Relaxed structures from a DFT study of a Si dangling bond (backed by two Si and one O) near the interface of SiO2 on Si(001) under 1.5% biaxial compression

They can include metastable forms and reference structures, such as a clean host or a free molecule. Learned potentials proposed many of the starting structures, and made any amorphous part.

A periodic cell (H11O138Si266, charge -1), relaxed in HSE06:
415
Lattice="10.7253 10.7253 0 -10.7253 10.7253 0 0.5164 0.1638 30.357" pbc="T T T"
O -7.939 8.016 0.175
O 2.786 8.063 0.171
O -2.509 2.652 0.256
O -2.537 13.378 0.279
Si 1.632 6.985 0.629
Si 3.909 9.17 0.643
Si -6.488 14.726 0.643
Si 4.369 14.767 0.648
Si -6.834 9.125 0.686
Si 1.27 11.996 0.744
Si 1.623 17.685 0.653
Si -3.299 18.047 0.748
Si -1.36 3.683 0.827
Si -1.732 8.946 0.819
Si -3.6 12.238 0.795
Si 7.184 12.227 0.813
Si -1.573 19.784 0.82
Si -3.376 7.212 0.852
Si -1.423 14.442 0.854
Si -9.974 11.265 1.04
Si 2.784 5.348 1.908
Si 2.789 16.023 1.896
Si -2.467 5.384 2.029
Si -5.226 8.042 2.027
Si 0.101 8.079 2.021
Si 5.554 8.091 1.959
Si -7.936 10.715 2.012
Si 2.806 10.754 1.998
Si -2.517 16.18 1.985
Si 0.186 2.541 2.107
Si -5.18 13.421 2.059
Si 5.623 13.436 2.089
Si 0.136 18.81 2.064
Si -2.566 10.669 2.162
Si 8.257 10.698 2.181
Si 0.044 13.293 2.225
Si 4.194 6.675 3.288
Si 4.159 17.346 3.342
Si 1.481 4.025 3.354
Si -1.13 6.673 3.442
Si -9.213 9.373 3.438
Si 1.455 9.423 3.391
Si 6.769 9.43 3.45
Si -6.561 12.049 3.366
Si 4.182 12.084 3.372
Si 1.48 14.729 3.381
Si -3.864 14.819 3.388
Si -1.138 17.388 3.429
Si -1.159 1.317 3.539
Si -3.812 4.073 3.459
Si -3.994 9.4 3.486
Si -1.244 11.963 3.576
Si 2.836 8.028 4.688
Si -7.898 13.411 4.736
Si -2.55 18.761 4.742
Si -2.519 2.686 4.838
Si 0.19 5.336 4.808
Si -5.227 5.357 4.791
Si -2.556 8.028 4.758
Si -10.549 10.681 4.842
Si -5.28 10.756 4.843
Si 5.468 10.76 4.823
Si -2.578 13.424 4.798
Si 2.829 13.404 4.761
Si -5.237 16.107 4.762
Si 0.17 16.054 4.808
Si 2.834 18.704 4.761
Si 0.154 10.673 4.875
Si 1.523 6.711 6.133
Si 4.126 9.371 6.13
Si -6.565 14.748 6.127
Si -3.884 17.438 6.14
Si -1.169 4.017 6.184
Si -3.886 6.705 6.161
Si -1.226 9.339 6.184
Si -6.595 9.352 6.159
Si -9.226 12.069 6.153
Si -3.907 12.088 6.181
Si 1.491 12.067 6.166
Si 6.834 12.087 6.181
Si -1.192 14.72 6.162
Si 4.164 14.737 6.155
Si 1.507 17.398 6.168
Si -1.213 20.08 6.158
Si 0.155 2.661 7.547
Si -2.535 5.354 7.524
Si 2.84 5.367 7.522
Si -5.229 8.049 7.535
Si 0.149 8.014 7.52
Si 5.489 8.053 7.512
Si -7.92 10.71 7.528
Si -2.55 10.729 7.532
Si 2.807 10.708 7.529
Si 8.182 10.72 7.528
Si -5.238 13.429 7.535
Si 0.138 13.385 7.547
Si 5.498 13.414 7.545
Si -2.543 16.076 7.507
Si 2.834 16.071 7.55
Si 0.138 18.742 7.515
Si 1.499 4.014 8.891
Si -1.185 6.679 8.891
Si 4.169 6.709 8.912
Si -3.902 9.402 8.905
Si 1.458 9.373 8.899
Si 6.819 9.397 8.893
Si -6.579 12.071 8.875
Si -1.21 12.053 8.927
Si 4.146 12.066 8.881
Si 9.517 12.057 8.919
Si 1.488 14.724 8.905
Si 6.852 14.748 8.909
Si -3.876 14.75 8.903
Si -1.194 17.401 8.882
Si 4.167 17.429 8.923
Si 1.457 20.096 8.895
Si -2.548 8.026 10.225
Si -2.557 18.745 10.22
Si 0.151 5.333 10.261
Si 2.805 8.049 10.282
Si 0.134 10.705 10.289
Si -5.251 10.765 10.261
Si 5.475 10.756 10.261
Si -7.888 13.406 10.272
Si -2.555 13.406 10.3
Si 2.833 13.396 10.28
Si 8.174 13.403 10.302
Si -5.204 16.091 10.279
Si 0.144 16.061 10.261
Si 5.521 16.086 10.286
Si 2.803 18.776 10.284
Si 0.131 21.43 10.282
Si -3.857 6.707 11.643
Si 1.488 6.658 11.642
Si -1.242 9.349 11.613
Si 9.478 9.347 11.605
Si -6.591 9.439 11.632
Si 4.133 9.434 11.634
Si 1.497 12.05 11.637
Si -9.228 12.055 11.625
Si -3.86 17.431 11.646
Si 1.485 17.384 11.641
Si -1.184 4.02 11.657
Si -3.949 12.099 11.672
Si 6.776 12.096 11.67
Si -6.537 14.744 11.65
Si -1.188 14.745 11.658
Si 4.184 14.741 11.653
Si -5.222 8.094 12.94
Si 5.501 8.089 12.945
Si -2.633 10.669 12.949
Si 8.09 10.666 12.946
Si 0.172 2.661 12.991
Si -2.523 5.363 13.038
Si 2.876 5.356 13.031
Si 0.068 7.959 12.956
Si 0.17 13.386 12.994
Si -2.525 16.088 13.04
Si 2.872 16.081 13.032
Si 0.066 18.686 12.955
Si -7.912 10.759 13.061
Si 2.814 10.752 13.068
Si 5.474 13.449 13.122
Si -5.249 13.455 13.122
Si -1.27 12.014 14.217
Si 9.454 12.015 14.211
Si 1.415 20.022 14.249
Si 1.414 9.291 14.255
Si 4.229 17.509 14.345
Si 1.547 3.978 14.373
Si 4.23 6.777 14.351
Si -3.943 9.372 14.407
Si 6.778 9.372 14.406
Si 1.544 14.703 14.378
Si -1.217 6.689 14.461
Si -6.595 12.102 14.516
Si 4.131 12.097 14.52
Si -3.861 14.825 14.477
Si 6.862 14.825 14.47
Si -1.215 17.412 14.461
Si 0.007 10.585 15.543
Si 10.731 10.59 15.537
Si 0.211 5.318 15.718
Si 2.778 8.056 15.659
Si -2.484 13.357 15.678
Si 8.236 13.357 15.672
Si 0.21 16.042 15.726
Si 2.78 18.79 15.656
Si -5.022 5.685 15.807
Si 5.703 5.679 15.817
Si -2.595 8.056 15.813
Si 8.129 8.055 15.804
Si -5.237 10.73 15.831
Si 5.485 10.724 15.84
Si 2.999 2.907 15.92
Si 2.997 13.627 15.92
O 1.064 0.873 16.275
O 1.071 11.594 16.272
Si -0.788 3.616 16.917
Si -0.78 14.333 16.928
Si 4.172 4.547 17.029
Si 1.765 6.472 17.027
Si 4.172 15.274 17.013
Si 1.769 17.203 17.025
Si -6.808 9.503 17.066
Si 3.915 9.488 17.072
Si -1.451 9.603 17.073
Si 9.272 9.603 17.059
Si -3.587 11.862 17.087
Si 7.138 11.862 17.087
Si 0.796 1.997 17.41
O 2.314 2.578 17.433
Si 0.802 12.709 17.416
O 2.319 13.295 17.436
Si -3.924 7.028 17.463
Si 6.81 7.027 17.458
O 2.978 5.529 17.578
O -2.507 10.742 17.6
O 8.222 10.743 17.596
O 2.98 16.254 17.568
H -7.728 10.445 17.757
H 2.998 10.427 17.77
H -1.197 4.015 18.271
O -5.789 14.687 18.337
H -1.19 14.721 18.285
O 4.948 14.691 18.312
O 1.086 7.12 18.352
O -0.88 8.87 18.421
O -4.095 12.674 18.406
O 6.64 12.676 18.408
O 1.099 17.851 18.355
O -0.878 19.588 18.399
Si -5.474 8.415 18.595
Si 5.265 8.407 18.594
O 0.241 1.246 18.728
O 0.252 11.938 18.727
O -3.258 4.375 19.139
Si -0.234 7.569 19.14
Si -4.516 14.07 19.091
Si 6.211 14.075 19.083
O -3.261 15.096 19.13
O -1.272 17.038 19.134
Si -0.237 18.288 19.122
O -1.28 6.328 19.17
Si -2.845 16.658 19.34
Si -2.853 5.939 19.352
O 5.848 9.705 19.438
O -4.869 9.685 19.466
O -6.101 7.402 19.734
O 4.693 7.393 19.763
Si -0.026 1.271 20.315
Si -0.029 11.964 20.313
O 0.22 8.003 20.627
O -4.974 13.804 20.598
O 5.723 13.818 20.582
O 0.179 18.725 20.617
O -1.603 11.887 20.72
O 9.124 11.962 20.726
O 0.62 2.626 20.862
O -3.127 6.257 20.935
Si -5.217 10.253 20.947
Si 5.478 10.3 20.901
O -10.078 10.645 20.903
O 0.685 10.644 20.925
O 4.456 11.545 20.913
O 0.566 13.346 20.852
O -3.094 16.975 20.927
O -6.209 11.521 20.981
O 3.133 13.754 21.199
O 3.183 3.004 21.266
Si -6.3 7.539 21.341
Si 4.485 7.566 21.366
Si 4.566 13.079 21.418
Si -6.104 13.061 21.468
Si -0.014 20.035 21.535
Si 0.062 9.298 21.574
O -3.848 10.728 21.631
O 6.833 10.836 21.567
O 2.976 7.144 21.731
O 4.775 9.113 21.745
O 9.114 9.544 21.697
O 1.413 15.656 21.707
O 2.908 17.885 21.716
Si 1.699 3.313 21.831
O 1.464 4.926 21.761
O -5.947 9.061 21.762
O -1.53 9.515 21.798
Si 8.4 10.99 21.811
Si 1.658 14.048 21.794
Si -2.285 10.942 21.857
O -5.341 6.551 22.171
O 5.481 6.655 22.241
Si -3.834 6.028 22.381
Si -3.757 16.781 22.398
Si 2.278 6.008 22.635
Si 2.192 16.745 22.603
O -3.852 4.473 22.842
O -3.826 15.229 22.858
O 0.794 9.075 22.98
O -5.589 13.213 22.996
O 5.041 13.229 22.957
O 0.66 19.829 22.967
O 1.446 2.69 23.294
O -2.08 11.579 23.318
O 8.595 11.559 23.299
O 1.433 13.435 23.266
O 3.429 5.171 23.398
O 3.321 15.925 23.416
O -3.157 6.88 23.581
O -2.984 17.59 23.571
O 1.213 17.392 23.694
O 1.361 6.668 23.778
Si -4.593 14.182 23.832
Si 6.06 14.168 23.799
H 1.866 13.816 24.034
H 1.856 3.079 24.07
Si 0.65 8.048 24.211
Si 0.64 18.807 24.205
O -0.886 7.721 24.479
O 7.043 13.206 24.621
Si 7.922 11.861 24.728
O -3.563 13.264 24.652
O -0.843 18.541 24.725
Si -2.746 11.88 24.752
Si 3.857 5.019 24.939
Si -2.302 7.147 24.93
O -5.438 15.011 24.934
O 5.23 15.028 24.888
Si 3.801 15.76 24.939
Si -2.256 17.849 24.997
O 7.001 10.606 25.204
O -3.729 10.661 25.188
O 1.528 19.439 25.361
O 1.299 8.694 25.514
O 2.694 4.091 25.58
O 3.966 6.457 25.639
O 2.669 14.807 25.603
O 9.131 12.138 25.745
O 3.92 17.183 25.666
O -2.13 5.76 25.754
O -1.544 12.068 25.809
O -2.089 16.441 25.788
O -2.944 8.255 25.92
O 7.695 8.162 25.961
O -5.453 8.715 26.029
O 5.228 8.741 26.125
Si -4.01 9.435 26.213
Si 6.706 9.402 26.251
H -7.81 10.6 26.278
O 0.652 2.699 26.396
H 2.815 10.522 26.351
O 0.725 13.309 26.503
Si -8.595 9.429 26.674
Si 4.373 7.523 26.782
Si -6.341 7.561 26.755
Si 2.048 9.351 26.782
Si -0.825 2.232 26.89
Si 1.95 3.509 26.89
Si 1.986 14.21 26.939
Si -0.775 12.882 26.963
O -1.635 3.59 27.233
Si -1.922 5.181 27.251
O -1.574 14.255 27.27
Si -1.932 15.834 27.284
O 3.04 8.206 27.382
O -7.631 8.308 27.369
O -7.774 13.224 27.634
O 0.924 20.595 27.642
O -3.927 10.046 27.713
O 6.858 10.014 27.746
O 3.067 13.279 27.686
O 5.206 14.836 27.746
O -5.629 14.752 27.785
O 1.61 4.745 27.861
O 5.194 6.705 27.913
O -5.509 6.776 27.9
O 0.962 9.798 27.885
O 1.582 15.442 27.888
O -0.69 5.984 27.954
O -0.745 16.656 28.042
O -3.264 5.424 28.1
O 10.045 11.944 28.131
O 5.345 12.15 28.076
O -3.321 16.012 28.072
O -0.646 11.884 28.23
O -5.536 12.103 28.19
Si -6.386 13.45 28.412
Si 4.515 13.499 28.358
Si -4.883 16.041 28.441
Si 5.897 16.138 28.44
Si 10.937 10.755 28.79
Si 6.092 10.928 28.841
Si 0.561 5.467 28.854
Si 0.056 10.604 28.944
Si -4.679 10.905 28.862
Si 0.542 16.156 28.898
O 1.35 6.631 29.641
O -1.015 9.58 29.595
O 9.987 9.753 29.641
O 5.016 10.016 29.631
O -5.65 9.925 29.692
O -9.392 11.455 29.721
O 1.329 17.33 29.67
H -3.147 17.884 29.707
H -3.14 7.156 29.776
O -3.601 11.602 29.83
O -0.021 4.39 29.887
O 7.132 11.58 29.873
O 4.372 13.78 29.944
O 0.014 15.057 29.943
O -6.666 13.797 29.972
O -5.083 15.911 30.046
O 5.685 16.015 30.047
O 0.929 11.091 30.204
H 2.328 13.134 30.154
